Relaxed structures: La2Rh2PdSn3

Biaxial strain was applied to La2Rh2PdSn3 in the (001) plane. Positive strain is tensile. Indices refer to the conventional cell of the ordered crystal (Amm2). The atoms and the rest of the lattice relaxed, so that the only stress is the imposed one.

La2Rh2PdSn3 (Amm2), -1% biaxial strain in the (001) plane, relaxed in r2SCAN (VASP):
{"group": "Amm2", "cell": {"a": 4.49, "b": 4.314, "c": 19.33}, "sites": [["La", "2a", 0, 0, 0.0046], ["La", "2b", 0.5, 0, 0.7902], ["Pd", "2a", 0, 0, 0.3579], ["Rh", "2a", 0, 0, 0.6456], ["Rh", "2b", 0.5, 0, 0.1506], ["Sn", "2a", 0, 0, 0.2217], ["Sn", "2b", 0.5, 0, 0.4276], ["Sn", "2b", 0.5, 0, 0.576]]}

La2Rh2PdSn3 (Amm2), -1% biaxial strain in the (001) plane, relaxed in PBEsol (VASP):
{"group": "Amm2", "cell": {"a": 4.491, "b": 4.187, "c": 19.256}, "sites": [["La", "2a", 0, 0, 0.9943], ["La", "2b", 0.5, 0, 0.2112], ["Pd", "2a", 0, 0, 0.6408], ["Rh", "2a", 0, 0, 0.3564], ["Rh", "2b", 0.5, 0, 0.8476], ["Sn", "2a", 0, 0, 0.7769], ["Sn", "2b", 0.5, 0, 0.4253], ["Sn", "2b", 0.5, 0, 0.5734]]}

La2Rh2PdSn3 (Amm2), +1% biaxial strain in the (001) plane, relaxed in r2SCAN (VASP):
{"group": "Amm2", "cell": {"a": 4.581, "b": 4.401, "c": 18.89}, "sites": [["La", "2a", 0, 0, 0.0044], ["La", "2b", 0.5, 0, 0.7883], ["Pd", "2a", 0, 0, 0.3601], ["Rh", "2a", 0, 0, 0.6458], ["Rh", "2b", 0.5, 0, 0.1511], ["Sn", "2a", 0, 0, 0.2215], ["Sn", "2b", 0.5, 0, 0.4264], ["Sn", "2b", 0.5, 0, 0.5766]]}

La2Rh2PdSn3 (Amm2), +1% biaxial strain in the (001) plane, relaxed in PBEsol (VASP):
{"group": "Amm2", "cell": {"a": 4.582, "b": 4.271, "c": 18.825}, "sites": [["La", "2a", 0, 0, 0.0056], ["La", "2b", 0.5, 0, 0.7866], ["Pd", "2a", 0, 0, 0.3615], ["Rh", "2a", 0, 0, 0.6438], ["Rh", "2b", 0.5, 0, 0.1529], ["Sn", "2a", 0, 0, 0.223], ["Sn", "2b", 0.5, 0, 0.4253], ["Sn", "2b", 0.5, 0, 0.5753]]}

La2Rh2PdSn3 (Amm2), +2% biaxial strain in the (001) plane, relaxed in r2SCAN (VASP):
{"group": "Amm2", "cell": {"a": 4.626, "b": 4.445, "c": 18.664}, "sites": [["La", "2a", 0, 0, 0.0044], ["La", "2b", 0.5, 0, 0.7872], ["Pd", "2a", 0, 0, 0.3611], ["Rh", "2a", 0, 0, 0.6459], ["Rh", "2b", 0.5, 0, 0.1515], ["Sn", "2a", 0, 0, 0.2212], ["Sn", "2b", 0.5, 0, 0.4257], ["Sn", "2b", 0.5, 0, 0.5772]]}

La2Rh2PdSn3 (Amm2), +2% biaxial strain in the (001) plane, relaxed in PBEsol (VASP):
{"group": "Amm2", "cell": {"a": 4.627, "b": 4.314, "c": 18.605}, "sites": [["La", "2a", 0, 0, 0.0056], ["La", "2b", 0.5, 0, 0.7855], ["Pd", "2a", 0, 0, 0.3626], ["Rh", "2a", 0, 0, 0.6438], ["Rh", "2b", 0.5, 0, 0.1534], ["Sn", "2a", 0, 0, 0.2227], ["Sn", "2b", 0.5, 0, 0.4247], ["Sn", "2b", 0.5, 0, 0.5758]]}

La2Rh2PdSn3 (Amm2), +2% biaxial strain in the (001) plane, other dimensions held, relaxed in r2SCAN (VASP):
{"group": "Amm2", "cell": {"a": 4.626, "b": 4.445, "c": 19.112}, "sites": [["La", "2a", 0, 0, 0.0054], ["La", "2b", 0.5, 0, 0.7876], ["Pd", "2a", 0, 0, 0.3595], ["Rh", "2a", 0, 0, 0.6459], ["Rh", "2b", 0.5, 0, 0.1512], ["Sn", "2a", 0, 0, 0.221], ["Sn", "2b", 0.5, 0, 0.4262], ["Sn", "2b", 0.5, 0, 0.5774]]}

La2Rh2PdSn3 (Amm2), +2% biaxial strain in the (001) plane, other dimensions held, relaxed in PBEsol (VASP):
{"group": "Amm2", "cell": {"a": 4.627, "b": 4.314, "c": 19.04}, "sites": [["La", "2a", 0, 0, 0.0067], ["La", "2b", 0.5, 0, 0.7858], ["Pd", "2a", 0, 0, 0.361], ["Rh", "2a", 0, 0, 0.6439], ["Rh", "2b", 0.5, 0, 0.153], ["Sn", "2a", 0, 0, 0.2224], ["Sn", "2b", 0.5, 0, 0.425], ["Sn", "2b", 0.5, 0, 0.5762]]}
